Relaxed point defects in Ti5Br10Hg3 (Cm)

Each is one defect in a periodic cell, named by the atoms that it adds and removes. Nearby atoms may have rearranged, and its site needn't be the most stable one. Unless it was free, the lattice is the bulk crystal's, which may come from another functional.

One Ti vacancy (Br30Hg9Ti14, charge -2, atomic moments summing to 3.2 μB), loosely relaxed in r2SCAN+rVV10:
53
Lattice="8.9026 8.5796 -0.0001 8.9026 -8.5796 -0.0001 7.914 0 -9.6577" pbc="T T T"
Br 15.809 -6.835 -7.956
Br 18.777 -5.164 -7.985
Br 9.898 0.005 -7.99
Br 15.843 0.005 -7.953
Br 21.776 0.005 -7.976
Br 18.777 5.174 -7.983
Br 15.81 6.848 -7.959
Br 12.842 -5.105 -7.918
Br 15.823 -3.386 -7.911
Br 12.89 -1.71 -7.924
Br 18.798 -1.718 -7.939
Br 12.89 1.721 -7.92
Br 18.798 1.728 -7.938
Br 15.825 3.397 -7.911
Br 12.842 5.114 -7.919
Hg 8.874 -1.661 -4.91
Hg 5.94 -0.023 -4.916
Hg 8.889 1.62 -4.914
Hg 11.875 -6.957 -4.805
Hg 14.847 -1.676 -4.765
Hg 11.852 -0.02 -4.845
Hg 14.879 1.621 -4.764
Hg 11.85 6.921 -4.799
Hg 17.796 -0.023 -4.722
Br 7.906 -3.388 -1.755
Br 7.905 3.401 -1.756
Br 10.855 -5.162 -1.686
Br 13.827 -3.465 -1.745
Br 4.987 -1.709 -1.743
Br 10.889 -1.716 -1.727
Br 16.806 -1.724 -1.695
Br 1.991 0.005 -1.693
Br 7.927 0.006 -1.714
Br 13.862 0.007 -1.686
Br 4.987 1.722 -1.749
Br 10.888 1.728 -1.728
Br 16.808 1.735 -1.691
Br 13.829 3.474 -1.748
Br 10.857 5.172 -1.685
Ti 8.782 -5.07 -0.003
Ti 5.942 -3.409 -0.002
Ti 11.888 -3.432 -0.003
Ti 14.846 -1.817 -0.001
Ti 3.054 -1.651 -0.007
Ti 8.924 -1.718 -0.004
Ti 5.943 0.01 -0.002
Ti 11.874 0.005 -0.002
Ti 3.056 1.662 -0.012
Ti 8.922 1.728 -0.006
Ti 14.848 1.827 -0.003
Ti 5.942 3.413 -0.002
Ti 11.89 3.441 -0.004
Ti 8.787 5.08 -0.002

One Ti vacancy (Br30Hg9Ti14, charge -4), relaxed in r2SCAN+rVV10:
53
Lattice="8.9026 8.5796 -0.0001 8.9026 -8.5796 -0.0001 7.914 0 -9.6577" pbc="T T T"
Br 15.806 -6.825 -7.962
Br 18.793 -5.151 -7.983
Br 18.8 -1.713 -7.952
Br 9.898 0.004 -8.007
Br 15.843 0.007 -7.976
Br 21.779 0.008 -7.993
Br 18.798 1.724 -7.956
Br 18.792 5.159 -7.974
Br 15.81 6.849 -7.982
Br 12.84 -5.111 -7.913
Br 15.827 -3.405 -7.917
Br 12.885 -1.713 -7.942
Br 12.88 1.728 -7.942
Br 15.83 3.42 -7.922
Br 12.842 5.122 -7.912
Hg 8.916 1.597 -4.953
Hg 8.845 -1.676 -4.913
Hg 5.951 -0.054 -4.911
Hg 11.873 -6.966 -4.804
Hg 11.854 -0.028 -4.849
Hg 14.856 1.624 -4.767
Hg 11.834 6.937 -4.754
Hg 14.86 -1.675 -4.731
Hg 17.778 -0.008 -4.694
Br 13.825 -3.456 -1.753
Br 13.831 3.47 -1.754
Br 10.87 -5.145 -1.695
Br 7.909 -3.407 -1.748
Br 4.98 -1.714 -1.724
Br 10.889 -1.712 -1.716
Br 16.8 -1.732 -1.69
Br 1.993 0.002 -1.687
Br 7.929 0.006 -1.698
Br 13.864 0.012 -1.669
Br 4.982 1.73 -1.736
Br 10.888 1.725 -1.713
Br 16.809 1.738 -1.669
Br 7.909 3.424 -1.75
Br 10.875 5.154 -1.696
Ti 8.86 -5.072 -0.005
Ti 5.951 -3.431 0
Ti 11.893 -3.44 -0.003
Ti 14.798 -1.809 -0.003
Ti 3.034 -1.72 -0.007
Ti 8.895 -1.748 -0.003
Ti 5.926 0.014 -0.007
Ti 11.879 0.006 -0.004
Ti 3.037 1.723 -0.017
Ti 8.89 1.759 -0.01
Ti 14.801 1.82 -0.003
Ti 5.95 3.441 -0.005
Ti 11.893 3.453 -0.004
Ti 8.871 5.087 -0.003

One Ti vacancy (Br30Hg9Ti14, charge -1, atomic moments summing to 2.4 μB), relaxed in r2SCAN+rVV10:
53
Lattice="8.9026 8.5796 -0.0001 8.9026 -8.5796 -0.0001 7.914 0 -9.6577" pbc="T T T"
Br 15.819 -6.834 -7.964
Br 18.787 -5.158 -7.978
Br 9.898 0.003 -7.982
Br 15.838 0.004 -7.952
Br 21.779 0.005 -7.98
Br 18.786 5.164 -7.977
Br 15.82 6.842 -7.963
Br 12.85 -5.115 -7.928
Br 15.825 -3.403 -7.938
Br 12.869 -1.705 -7.945
Br 18.793 -1.716 -7.944
Br 12.869 1.714 -7.943
Br 18.794 1.724 -7.943
Br 15.826 3.41 -7.939
Br 12.848 5.124 -7.929
Hg 8.879 -1.67 -4.9
Hg 5.938 -0.026 -4.905
Hg 8.892 1.615 -4.895
Hg 11.874 -6.954 -4.808
Hg 14.846 -1.663 -4.787
Hg 11.852 -0.017 -4.843
Hg 14.874 1.638 -4.78
Hg 11.858 6.928 -4.807
Hg 17.799 -0.016 -4.736
Br 10.867 -5.156 -1.692
Br 13.834 -3.456 -1.734
Br 7.907 -3.404 -1.726
Br 4.965 -1.703 -1.718
Br 10.884 -1.714 -1.722
Br 16.815 -1.73 -1.69
Br 1.993 0.004 -1.7
Br 7.921 0.005 -1.714
Br 13.864 0.007 -1.685
Br 4.965 1.715 -1.723
Br 10.884 1.726 -1.723
Br 16.815 1.741 -1.691
Br 7.906 3.414 -1.726
Br 13.836 3.467 -1.736
Br 10.867 5.163 -1.689
Ti 8.833 -5.108 -0.004
Ti 5.932 -3.411 0
Ti 11.886 -3.428 -0.003
Ti 14.86 -1.796 -0.001
Ti 3.002 -1.663 -0.006
Ti 8.918 -1.713 -0.004
Ti 5.949 0.007 0
Ti 11.876 0.006 -0.002
Ti 3.002 1.669 -0.01
Ti 8.918 1.721 -0.006
Ti 14.858 1.808 -0.004
Ti 5.93 3.417 0
Ti 11.888 3.436 -0.003
Ti 8.834 5.115 -0.001

One Ti vacancy (Br30Hg9Ti14, charge -3, atomic moments summing to 0.9 μB), relaxed in r2SCAN+rVV10:
53
Lattice="8.9026 8.5796 -0.0001 8.9026 -8.5796 -0.0001 7.914 0 -9.6577" pbc="T T T"
Ti 16.684 5.088 -9.656
Br 18.788 -5.169 -7.97
Br 9.908 0.016 -7.981
Br 15.849 -0.006 -7.956
Br 21.79 0.025 -7.985
Br 18.742 5.186 -7.968
Br 15.8 6.857 -7.958
Br 15.814 -6.815 -7.937
Br 12.836 -5.067 -7.897
Br 15.844 -3.401 -7.908
Br 12.901 -1.702 -7.918
Br 18.816 -1.718 -7.927
Br 12.892 1.7 -7.931
Br 18.801 1.742 -7.944
Br 15.818 3.382 -7.908
Br 12.844 5.104 -7.898
Hg 8.866 -1.681 -4.906
Hg 5.938 -0.043 -4.906
Hg 8.902 1.602 -4.907
Hg 11.87 -6.96 -4.808
Hg 14.86 -1.676 -4.768
Hg 11.853 -0.026 -4.841
Hg 14.864 1.637 -4.777
Hg 11.837 6.927 -4.786
Hg 17.787 -0.008 -4.724
Br 13.825 -3.475 -1.762
Br 7.926 -3.404 -1.755
Br 7.898 3.387 -1.759
Br 13.824 3.512 -1.771
Br 10.867 -5.167 -1.698
Br 4.995 -1.704 -1.75
Br 10.908 -1.719 -1.737
Br 16.791 -1.726 -1.705
Br 2.008 0.012 -1.707
Br 7.933 -0.009 -1.716
Br 13.876 0.024 -1.68
Br 4.988 1.702 -1.741
Br 10.892 1.742 -1.725
Br 16.817 1.754 -1.707
Br 10.819 5.186 -1.701
Ti 8.82 -5.116 -0.001
Ti 11.871 -3.465 0
Ti 5.977 -3.406 -0.002
Ti 14.815 -1.829 0.001
Ti 3.075 -1.675 -0.006
Ti 8.929 -1.736 -0.004
Ti 5.947 -0.004 -0.004
Ti 11.855 -0.001 -0.002
Ti 3.04 1.665 -0.012
Ti 8.899 1.71 -0.009
Ti 14.831 1.888 -0.005
Ti 5.926 3.405 -0.002
Ti 11.877 3.487 -0.005

One Br vacancy (Br29Hg9Ti15, charge -1), relaxed in r2SCAN+rVV10:
53
Lattice="8.9026 8.5796 -0.0001 8.9026 -8.5796 -0.0001 7.914 0 -9.6577" pbc="T T T"
Ti 13.867 -3.443 -9.638
Ti 10.89 -1.706 -9.641
Ti 22.738 -1.726 -9.65
Ti 13.828 0.011 -9.646
Ti 19.78 -0.017 -9.638
Ti 16.809 1.721 -9.646
Ti 22.767 1.733 -9.648
Ti 19.788 3.435 -9.63
Ti 16.809 5.151 -9.64
Br 15.914 -6.801 -7.979
Br 15.918 -3.493 -7.968
Br 18.797 -1.825 -7.974
Br 15.819 -0.009 -7.96
Br 21.774 -0.001 -7.953
Br 9.901 0.102 -7.99
Br 12.757 1.767 -7.98
Br 12.764 5.102 -7.975
Br 15.815 6.876 -7.951
Br 12.878 -5.145 -7.93
Br 12.869 -1.715 -7.941
Br 18.787 1.704 -7.941
Br 15.8 3.435 -7.948
Br 18.792 5.164 -7.935
Hg 8.957 1.678 -4.866
Hg 11.872 -6.938 -4.837
Hg 14.838 -1.672 -4.818
Hg 8.9 -1.645 -4.818
Hg 5.93 -0.008 -4.826
Hg 11.864 -0.02 -4.821
Hg 17.794 -0.022 -4.83
Hg 14.827 1.631 -4.831
Hg 11.876 6.919 -4.816
Br 10.876 -5.14 -1.837
Br 7.913 -3.445 -1.715
Br 13.829 -3.43 -1.718
Br 4.953 -1.723 -1.677
Br 10.887 -1.726 -1.704
Br 16.812 -1.714 -1.686
Br 1.983 0.009 -1.7
Br 7.907 0.001 -1.678
Br 13.848 0.009 -1.673
Br 4.931 1.719 -1.713
Br 10.885 1.716 -1.672
Br 16.823 1.734 -1.712
Br 7.908 3.437 -1.691
Br 13.845 3.438 -1.68
Br 10.879 5.149 -1.676
Ti 9.039 -5.142 -0.059
Ti 11.803 -3.553 -0.056
Ti 2.894 1.843 -0.063
Ti 8.904 -8.557 -0.004
Ti 8.909 -1.742 -0.002
Ti 5.906 3.436 -0.009

One interstitial Ti atom (Br30Hg9Ti16, charge +2, atomic moments summing to 1.6 μB), loosely relaxed in r2SCAN+rVV10:
55
Lattice="8.9026 8.5796 -0.0001 8.9026 -8.5796 -0.0001 7.914 0 -9.6577" pbc="T T T"
Ti 22.736 1.732 -9.641
Br 18.806 -5.134 -7.975
Br 15.826 -3.419 -7.957
Br 12.858 -1.7 -7.976
Br 18.781 -1.714 -7.969
Br 9.9 0.001 -7.982
Br 15.823 0.014 -7.997
Br 21.742 -0.047 -7.97
Br 12.855 1.726 -7.989
Br 18.772 1.729 -7.983
Br 15.82 3.438 -7.991
Br 12.861 5.134 -7.987
Br 18.778 5.157 -7.972
Br 15.823 6.853 -7.976
Br 15.861 -6.841 -7.943
Br 12.825 -5.095 -7.924
Ti 13.803 -6.894 -6.274
Hg 11.425 -7.196 -4.826
Hg 9.044 -1.638 -4.781
Hg 14.941 -1.579 -4.827
Hg 6.39 -0.19 -4.805
Hg 11.937 -0.09 -4.835
Hg 17.605 0.191 -4.768
Hg 9.137 1.729 -4.821
Hg 14.723 1.723 -4.825
Hg 11.982 6.75 -4.819
Br 10.879 -5.143 -1.719
Br 7.907 -3.429 -1.715
Br 13.838 -3.432 -1.727
Br 4.946 -1.706 -1.713
Br 10.874 -1.717 -1.705
Br 16.819 -1.707 -1.716
Br 1.977 0.002 -1.694
Br 7.909 0.005 -1.701
Br 13.841 0.005 -1.67
Br 4.938 1.72 -1.73
Br 10.881 1.725 -1.718
Br 16.813 1.73 -1.658
Br 7.906 3.443 -1.73
Br 13.841 3.449 -1.669
Br 10.874 5.157 -1.716
Ti 8.918 -5.104 -0.009
Ti 5.952 -3.399 -0.01
Ti 11.87 -3.427 -0.017
Ti 14.851 -1.751 -0.025
Ti 2.97 -1.722 -0.011
Ti 8.897 -1.722 -0.011
Ti 5.923 0.014 -0.018
Ti 11.826 0.008 -0.013
Ti 2.967 1.727 -0.017
Ti 8.893 1.736 -0.03
Ti 5.932 3.433 -0.031
Ti 11.832 3.443 -0.02
Ti 8.897 5.149 -0.025
Ti 8.908 8.56 -0.007

One interstitial Ti atom (Br30Hg9Ti16, charge +4), loosely relaxed in r2SCAN+rVV10:
55
Lattice="8.9026 8.5796 -0.0001 8.9026 -8.5796 -0.0001 7.914 0 -9.6577" pbc="T T T"
Ti 16.81 5.109 -9.652
Ti 13.865 -3.45 -9.64
Ti 10.981 -1.889 -9.601
Ti 19.778 0.001 -9.617
Ti 16.828 1.726 -9.641
Ti 22.669 1.729 -9.624
Ti 19.791 3.409 -9.587
Br 15.864 -6.85 -8.068
Br 18.805 -5.15 -8.099
Br 9.904 -0.004 -8.074
Br 12.807 1.714 -8.09
Br 15.862 -3.45 -8.002
Br 15.831 0.005 -7.973
Br 15.812 3.425 -7.96
Br 12.881 5.133 -7.975
Br 15.85 6.891 -8.049
Br 12.879 -5.148 -7.897
Br 12.909 -1.72 -7.938
Br 18.778 -1.717 -7.941
Br 21.774 -0.014 -7.945
Br 18.788 1.699 -7.903
Br 18.775 5.12 -7.906
Hg 8.676 -1.511 -4.88
Hg 14.94 -1.5 -4.882
Hg 11.807 -0.048 -4.853
Hg 5.988 0.368 -4.93
Hg 8.974 1.729 -4.856
Hg 14.554 1.788 -4.897
Hg 11.857 6.682 -4.887
Hg 17.521 0.132 -4.702
Hg 12.073 -7.262 -4.63
Ti 10.022 -6.991 -2.692
Br 10.935 -4.887 -1.868
Br 16.623 1.783 -1.803
Br 7.895 -3.393 -1.741
Br 13.88 -3.408 -1.718
Br 5.002 -1.758 -1.686
Br 10.882 -1.65 -1.685
Br 16.816 -1.746 -1.728
Br 2.108 -0.338 -1.708
Br 7.931 0.018 -1.687
Br 13.821 0.004 -1.664
Br 4.972 1.714 -1.738
Br 7.93 3.417 -1.7
Br 13.807 3.44 -1.651
Br 10.893 1.715 -1.642
Br 10.889 5.05 -1.649
Ti 2.866 1.724 -0.186
Ti 8.901 -5.114 -0.111
Ti 17.813 0.047 -0.131
Ti 11.928 -3.327 -0.002
Ti 8.904 -1.711 -0.005
Ti 14.837 -1.727 -0.01
Ti 5.958 -0.005 -0.018
Ti 5.958 3.434 -0.032

One interstitial Ti atom (Br30Hg9Ti16, charge -2), loosely relaxed in r2SCAN+rVV10:
55
Lattice="8.9026 8.5796 -0.0001 8.9026 -8.5796 -0.0001 7.914 0 -9.6577" pbc="T T T"
Ti 13.869 -3.438 -9.651
Ti 16.816 1.727 -9.653
Ti 16.826 -8.55 -9.64
Ti 19.767 -3.478 -9.58
Ti 10.903 -1.711 -9.649
Ti 16.83 -1.744 -9.614
Ti 13.826 -0.001 -9.619
Ti 19.803 -0.004 -9.642
Ti 13.847 3.437 -9.641
Ti 10.875 1.747 -9.548
Br 15.849 -6.834 -7.956
Br 12.869 -5.145 -7.968
Br 21.793 0.006 -7.981
Br 18.813 1.732 -7.957
Br 15.846 3.442 -7.951
Br 18.801 5.139 -7.974
Br 15.825 6.857 -7.984
Br 15.853 -3.464 -7.938
Br 12.867 -1.737 -7.939
Br 18.779 -1.673 -7.875
Br 9.868 -0.056 -7.898
Br 15.831 0.001 -7.948
Br 12.893 1.724 -7.9
Br 12.888 5.15 -7.926
Br 18.839 -5.146 -7.805
Hg 12.577 -6.94 -4.895
Hg 9.041 -1.799 -4.771
Hg 14.854 -1.652 -4.818
Hg 6.15 -0.331 -4.841
Hg 11.902 -0.097 -4.806
Hg 17.833 0.144 -4.795
Hg 8.933 1.514 -4.81
Hg 14.897 1.677 -4.801
Hg 11.863 7.066 -4.811
Br 10.249 -4.855 -4.045
Ti 11.629 -5.166 -1.93
Br 13.753 -3.508 -1.795
Br 7.977 -3.467 -1.662
Br 4.967 -1.711 -1.695
Br 16.816 -1.702 -1.709
Br 7.906 -0.011 -1.66
Br 13.864 0.003 -1.706
Br 2 0.078 -1.656
Br 10.888 1.704 -1.699
Br 4.889 1.765 -1.714
Br 16.905 1.778 -1.681
Br 7.904 3.429 -1.713
Br 13.867 3.442 -1.719
Br 10.888 5.164 -1.718
Br 10.897 -1.764 -1.642
Ti 9.119 -5.141 -0.003
Ti 14.819 -1.728 -0.008
Ti 14.86 1.734 -0.012
Ti 11.88 3.436 -0.014
Ti 8.901 5.141 -0.015

One interstitial Ti atom (Br30Hg9Ti16, charge -4, atomic moments summing to 1.1 μB), relaxed in r2SCAN+rVV10:
55
Lattice="8.9026 8.5796 -0.0001 8.9026 -8.5796 -0.0001 7.914 0 -9.6577" pbc="T T T"
Ti 22.646 1.735 -9.648
Br 15.862 -6.886 -7.928
Br 18.822 -5.163 -7.898
Br 12.829 -5.054 -7.851
Br 15.862 -3.465 -7.872
Br 12.85 -1.677 -7.94
Br 18.799 -1.734 -7.949
Br 21.726 -0.059 -7.916
Br 9.937 0.024 -7.903
Br 15.847 0.002 -7.948
Br 12.873 1.728 -7.949
Br 18.738 1.73 -7.864
Br 15.83 3.453 -7.929
Br 12.892 5.137 -7.945
Br 18.811 5.149 -7.944
Br 15.888 6.862 -7.933
Ti 13.846 -6.868 -6.166
Hg 8.826 1.761 -4.865
Hg 9.04 -1.695 -4.846
Hg 14.908 -1.657 -4.839
Hg 11.801 -0.083 -4.846
Hg 17.623 0.283 -4.798
Hg 14.64 1.649 -4.819
Hg 11.946 6.893 -4.84
Hg 11.497 -6.972 -4.682
Hg 6.237 -0.308 -4.699
Br 10.841 1.722 -1.851
Br 10.891 -5.164 -1.787
Br 7.937 -3.462 -1.82
Br 13.86 -3.454 -1.775
Br 16.886 -1.716 -1.818
Br 2.03 0.017 -1.798
Br 7.908 3.452 -1.788
Br 10.905 5.15 -1.77
Br 4.944 -1.679 -1.741
Br 10.888 -1.741 -1.721
Br 7.936 -0.002 -1.75
Br 13.82 -0.032 -1.708
Br 4.963 1.722 -1.749
Br 16.795 1.699 -1.707
Br 13.825 3.494 -1.709
Ti 8.969 -5.135 -0.015
Ti 11.883 -3.517 -0.012
Ti 6.075 -3.295 -0.012
Ti 8.871 -1.772 -0.017
Ti 14.982 -1.8 -0.047
Ti 2.918 -1.665 -0.017
Ti 0.147 -0.053 -0.036
Ti 5.987 0.047 -0.016
Ti 11.743 0.119 -0.015
Ti 2.963 1.721 -0.019
Ti 8.877 1.779 -0.029
Ti 11.718 3.348 -0.024
Ti 5.964 3.394 -0.027
Ti 8.933 5.147 -0.035

One interstitial Ti atom (Br30Hg9Ti16, charge +3, atomic moments summing to 0.9 μB), loosely relaxed in r2SCAN+rVV10:
55
Lattice="8.9026 8.5796 -0.0001 8.9026 -8.5796 -0.0001 7.914 0 -9.6577" pbc="T T T"
Ti 13.842 -0.007 -9.651
Ti 13.83 -3.416 -9.646
Ti 19.873 -3.336 -9.635
Ti 10.888 -1.755 -9.642
Ti 16.797 -1.718 -9.647
Ti 22.747 -1.726 -9.639
Ti 19.822 0.01 -9.633
Ti 16.82 1.746 -9.641
Ti 22.707 1.708 -9.642
Ti 13.871 3.437 -9.648
Ti 19.81 3.404 -9.626
Ti 16.826 5.116 -9.637
Br 15.84 -6.849 -7.985
Br 18.809 -5.107 -8.007
Br 15.823 -3.433 -7.957
Br 9.903 0.002 -7.974
Br 15.807 0.013 -7.954
Br 12.838 1.722 -7.965
Br 15.841 6.857 -7.952
Br 12.878 -5.15 -7.913
Br 12.85 -1.714 -7.936
Br 18.769 -1.689 -7.92
Br 21.77 -0.009 -7.931
Br 18.791 1.708 -7.918
Br 15.833 3.433 -7.923
Br 12.894 5.142 -7.915
Br 18.801 5.128 -7.928
Hg 12.311 -7.137 -4.95
Hg 17.385 -0.182 -4.933
Hg 6.051 0.158 -4.857
Hg 14.772 -1.619 -4.836
Hg 8.773 -1.539 -4.823
Hg 11.783 -0.104 -4.806
Hg 8.981 1.749 -4.834
Hg 14.568 1.76 -4.829
Hg 11.931 6.772 -4.833
Ti 18.824 1.772 -3.582
Br 10.906 -5.088 -1.795
Br 1.971 -0.007 -1.774
Br 16.815 1.734 -1.772
Br 7.894 -3.415 -1.712
Br 13.876 -3.426 -1.713
Br 4.938 -1.715 -1.71
Br 10.874 -1.685 -1.681
Br 16.827 -1.741 -1.685
Br 7.905 0.019 -1.683
Br 13.85 -0.003 -1.695
Br 4.961 1.726 -1.696
Br 10.885 1.711 -1.676
Br 7.925 3.434 -1.696
Br 13.848 3.43 -1.691
Br 10.887 5.115 -1.679
Ti 8.905 -5.129 -0.018
Ti 2.941 1.72 -0.017
Ti 8.902 8.572 0

One interstitial Ti atom (Br30Hg9Ti16, charge +1, atomic moments summing to 0.6 μB), relaxed in r2SCAN+rVV10:
55
Lattice="8.9026 8.5796 -0.0001 8.9026 -8.5796 -0.0001 7.914 0 -9.6577" pbc="T T T"
Ti 22.749 1.642 -9.626
Br 18.817 -5.108 -7.969
Br 15.804 -3.4 -7.958
Br 12.843 -1.687 -7.951
Br 18.768 -1.711 -7.952
Br 9.875 0.005 -7.975
Br 15.81 0.019 -7.98
Br 12.848 1.735 -7.985
Br 18.78 1.709 -7.951
Br 15.833 3.431 -7.974
Br 12.875 5.127 -7.965
Br 18.788 5.141 -7.952
Br 15.876 -6.836 -7.899
Br 12.835 -5.127 -7.864
Br 21.726 -0.059 -7.912
Br 15.826 6.834 -7.945
Ti 13.819 -6.917 -6.234
Hg 11.453 -7.171 -4.758
Hg 9.028 -1.647 -4.822
Hg 14.925 -1.583 -4.838
Hg 11.931 -0.081 -4.844
Hg 17.622 0.172 -4.786
Hg 9.121 1.722 -4.831
Hg 14.723 1.733 -4.818
Hg 11.962 6.768 -4.831
Hg 6.323 -0.223 -4.724
Br 10.892 -5.116 -1.752
Br 7.896 -3.406 -1.76
Br 13.862 -3.435 -1.753
Br 4.934 -1.675 -1.768
Br 10.874 -1.703 -1.74
Br 16.827 -1.73 -1.743
Br 1.948 0.005 -1.717
Br 7.902 0.021 -1.736
Br 13.843 -0.003 -1.705
Br 4.938 1.736 -1.744
Br 10.899 1.714 -1.744
Br 16.816 1.744 -1.681
Br 7.921 3.439 -1.745
Br 13.861 3.432 -1.66
Br 10.886 5.132 -1.731
Ti 8.934 -5.073 -0.022
Ti 11.906 -3.389 -0.027
Ti 5.93 -3.325 -0.043
Ti 2.958 -1.721 -0.016
Ti 8.909 -1.702 -0.028
Ti 14.853 -1.736 -0.017
Ti 5.926 0.02 -0.026
Ti 11.854 -0.001 -0.013
Ti 17.756 -0.04 -0.008
Ti 2.95 1.731 -0.027
Ti 8.916 1.724 -0.032
Ti 5.957 3.438 -0.031
Ti 11.825 3.403 -0.003
Ti 8.906 5.136 -0.02

One interstitial Ti atom (Br30Hg9Ti16, charge -1, atomic moments summing to 0.8 μB), loosely relaxed in r2SCAN+rVV10:
55
Lattice="8.9026 8.5796 -0.0001 8.9026 -8.5796 -0.0001 7.914 0 -9.6577" pbc="T T T"
Ti 13.9 -3.45 -9.655
Ti 10.915 -1.718 -9.655
Ti 16.818 1.725 -9.652
Ti 17.06 -5.141 -9.638
Ti 19.728 -3.446 -9.553
Ti 16.843 -1.73 -9.617
Ti 7.937 0.008 -9.642
Ti 13.808 -0.01 -9.617
Ti 19.817 0.007 -9.648
Ti 13.809 3.44 -9.646
Ti 10.811 1.729 -9.537
Br 12.87 -5.142 -7.955
Br 21.798 0.022 -7.968
Br 18.791 5.144 -7.958
Br 15.814 6.861 -7.971
Br 15.871 -6.84 -7.939
Br 15.869 -3.457 -7.921
Br 12.87 -1.756 -7.928
Br 18.792 -1.662 -7.874
Br 9.882 -0.062 -7.893
Br 15.818 -0.004 -7.937
Br 12.868 1.718 -7.901
Br 18.802 1.734 -7.942
Br 15.816 3.441 -7.946
Br 12.877 5.154 -7.914
Br 9.957 3.438 -7.758
Hg 12.579 -6.958 -4.917
Hg 9.025 -1.793 -4.785
Hg 14.859 -1.647 -4.827
Hg 6.15 -0.332 -4.834
Hg 11.898 -0.099 -4.812
Hg 17.835 0.134 -4.797
Hg 8.932 1.522 -4.801
Hg 14.888 1.682 -4.8
Hg 11.871 7.045 -4.816
Br 10.242 -4.854 -4.015
Ti 11.711 -5.164 -1.997
Br 13.762 -3.469 -1.793
Br 7.986 -3.459 -1.671
Br 4.971 -1.731 -1.709
Br 10.902 -1.749 -1.655
Br 16.8 -1.7 -1.716
Br 7.893 -0.016 -1.67
Br 13.873 0.02 -1.718
Br 2.002 0.063 -1.673
Br 4.887 1.728 -1.717
Br 10.877 1.706 -1.718
Br 16.917 1.769 -1.693
Br 7.876 3.429 -1.721
Br 13.869 3.443 -1.736
Br 10.874 5.17 -1.737
Ti 14.802 -1.729 -0.001
Ti 14.895 1.746 -0.013
Ti 11.888 3.442 -0.018
Ti 8.904 5.144 -0.015

One interstitial Ti atom (Br30Hg9Ti16, charge -3, atomic moments summing to 0.7 μB), loosely relaxed in r2SCAN+rVV10:
55
Lattice="8.9026 8.5796 -0.0001 8.9026 -8.5796 -0.0001 7.914 0 -9.6577" pbc="T T T"
Br 9.916 0.014 -7.994
Br 15.887 0.017 -7.972
Br 12.904 1.717 -7.96
Br 18.817 1.714 -7.97
Br 12.863 5.134 -7.95
Br 15.935 -6.847 -7.887
Br 12.821 -5.108 -7.883
Br 18.829 -5.127 -7.889
Br 15.799 -3.405 -7.877
Br 12.842 -1.68 -7.945
Br 18.779 -1.723 -7.925
Br 21.747 -0.043 -7.913
Br 15.842 3.433 -7.921
Br 15.794 6.811 -7.903
Br 18.75 5.159 -7.833
Ti 13.882 -6.89 -6.207
Hg 8.964 -1.677 -4.84
Hg 14.848 -1.613 -4.843
Hg 11.829 -0.05 -4.843
Hg 17.691 0.183 -4.816
Hg 8.901 1.727 -4.835
Hg 14.697 1.676 -4.817
Hg 11.874 6.875 -4.838
Hg 11.583 -6.988 -4.647
Hg 6.158 -0.294 -4.648
Br 10.839 5.156 -1.851
Br 10.89 -5.128 -1.825
Br 7.869 -3.412 -1.816
Br 13.84 -3.446 -1.778
Br 16.798 -1.769 -1.808
Br 10.871 -1.73 -1.776
Br 5.003 1.717 -1.767
Br 10.911 1.714 -1.753
Br 7.925 3.443 -1.787
Br 4.928 -1.696 -1.74
Br 1.999 0.003 -1.722
Br 7.976 0.012 -1.747
Br 13.856 -0.009 -1.727
Br 16.885 1.732 -1.698
Br 13.821 3.431 -1.682
Ti 8.982 -4.937 -0.016
Ti 5.944 -3.36 -0.008
Ti 11.852 -3.429 -0.024
Ti 2.914 -1.854 -0.008
Ti 8.891 -1.756 -0.026
Ti 14.854 -1.781 -0.036
Ti 11.84 -0.074 -0.032
Ti 6.026 0.006 -0.028
Ti 14.896 1.666 -0.002
Ti 3.009 1.827 -0.038
Ti 8.922 1.807 -0.033
Ti 5.997 3.464 -0.029
Ti 11.711 3.562 -0.017
Ti 8.932 5.129 -0.019
Ti 8.89 8.383 -0.026

One interstitial Br atom (Br31Hg9Ti15, charge -1), relaxed in r2SCAN+rVV10:
55
Lattice="8.9026 8.5796 -0.0001 8.9026 -8.5796 -0.0001 7.914 0 -9.6577" pbc="T T T"
Ti 16.817 -1.721 -9.657
Br 15.823 -6.86 -7.963
Br 12.855 -5.144 -7.966
Br 18.799 -5.146 -7.953
Br 15.828 -3.432 -7.951
Br 12.855 -1.716 -7.975
Br 18.796 -1.715 -7.966
Br 9.896 -0.005 -7.982
Br 15.829 0.007 -7.978
Br 21.762 0.003 -7.982
Br 12.862 1.723 -7.972
Br 18.793 1.716 -7.998
Br 15.825 3.439 -7.997
Br 12.865 5.146 -7.967
Br 18.799 5.153 -8
Br 15.827 6.857 -7.974
Br 17.8 3.498 -4.877
Hg 11.726 -6.808 -4.844
Hg 8.905 -1.897 -4.826
Hg 14.773 -1.607 -4.827
Hg 5.886 -0.022 -4.843
Hg 11.888 -0.022 -4.841
Hg 17.791 0.053 -4.849
Hg 8.907 1.413 -4.843
Hg 14.972 1.767 -4.835
Hg 11.907 6.98 -4.841
Br 10.881 -5.143 -1.689
Br 7.912 -3.43 -1.687
Br 13.841 -3.431 -1.712
Br 4.955 -1.717 -1.705
Br 10.879 -1.721 -1.703
Br 16.816 -1.71 -1.711
Br 1.975 0.008 -1.7
Br 7.912 -0.006 -1.699
Br 13.85 0.005 -1.7
Br 4.944 1.719 -1.71
Br 10.883 1.718 -1.718
Br 16.82 1.722 -1.688
Br 7.91 3.434 -1.729
Br 13.853 3.438 -1.711
Br 10.881 5.149 -1.729
Ti 8.906 -5.143 0
Ti 5.94 -3.435 -0.001
Ti 11.871 -3.435 -0.002
Ti 2.97 -1.719 -0.021
Ti 14.839 -1.721 -0.011
Ti 5.931 0.006 -0.009
Ti 11.865 0.002 -0.014
Ti 17.799 0.004 -0.003
Ti 2.969 1.724 -0.007
Ti 8.899 1.724 -0.021
Ti 14.838 1.725 -0.01
Ti 5.937 3.435 -0.018
Ti 11.869 3.435 -0.02
Ti 8.906 5.146 -0.023
